Relaxed crystal structures

Sn2Nb2O7 (Fd-3m), relaxed in r2SCAN:
{"group": "Fd-3m", "origin": 2, "cell": {"a": 10.618}, "sites": [["Sn", "16c", 0, 0, 0], ["Nb", "16d", 0.5, 0.5, 0.5], ["O", "8a", 0.125, 0.125, 0.125], ["O", "48f", 0.4363, 0.125, 0.125]]}

TlNbO3 (Pm-3m), relaxed in r2SCAN:
{"group": "Pm-3m", "cell": {"a": 4.052}, "sites": [["Tl", "1a", 0, 0, 0], ["Nb", "1b", 0.5, 0.5, 0.5], ["O", "3c", 0, 0.5, 0.5]]}

TlNbO3 (Fd-3m), relaxed in r2SCAN:
{"group": "Fd-3m", "origin": 2, "cell": {"a": 10.67}, "sites": [["Tl", "16c", 0, 0, 0], ["Nb", "16d", 0.5, 0.5, 0.5], ["O", "48f", 0.4395, 0.125, 0.125]]}

TlNbO3 (C2/c), relaxed in r2SCAN:
{"group": "C2/c", "cell": {"a": 13.061, "b": 7.542, "c": 13.067, "beta": 109.82}, "sites": [["Tl", "4c", 0.25, 0.25, 0], ["Tl", "4e", 0, 0.7353, 0.25], ["Tl", "8f", 0.2404, 0.0651, 0.7575], ["Nb", "4a", 0, 0, 0], ["Nb", "4b", 0, 0.5, 0], ["Nb", "4d", 0.25, 0.25, 0.5], ["Nb", "4e", 0, 0.2468, 0.25], ["O", "8f", 0.0283, 0.0657, 0.154], ["O", "8f", 0.0301, 0.2501, 0.9699], ["O", "8f", 0.0341, 0.4359, 0.1572], ["O", "8f", 0.1542, 0.4343, 0.528], ["O", "8f", 0.1554, 0.2452, 0.3447], ["O", "8f", 0.157, 0.064, 0.5343]]}

Tl3NbO4 (I-43m), relaxed in r2SCAN:
{"group": "I-43m", "cell": {"a": 6.857}, "sites": [["Tl", "6b", 0, 0.5, 0.5], ["Nb", "2a", 0, 0, 0], ["O", "8c", 0.1565, 0.1565, 0.1565]]}

InNbO3 (R3m), relaxed in r2SCAN:
{"group": "R3m", "cell": {"a": 5.777, "c": 7.119}, "sites": [["In", "3a", 0, 0, 0.07], ["Nb", "3a", 0, 0, 0.5652], ["O", "9b", 0.5, 0.5, 0.0185]]}

AgNbO3 (Pm-3m), relaxed in r2SCAN:
{"group": "Pm-3m", "cell": {"a": 3.961}, "sites": [["Ag", "1a", 0, 0, 0], ["Nb", "1b", 0.5, 0.5, 0.5], ["O", "3c", 0, 0.5, 0.5]]}
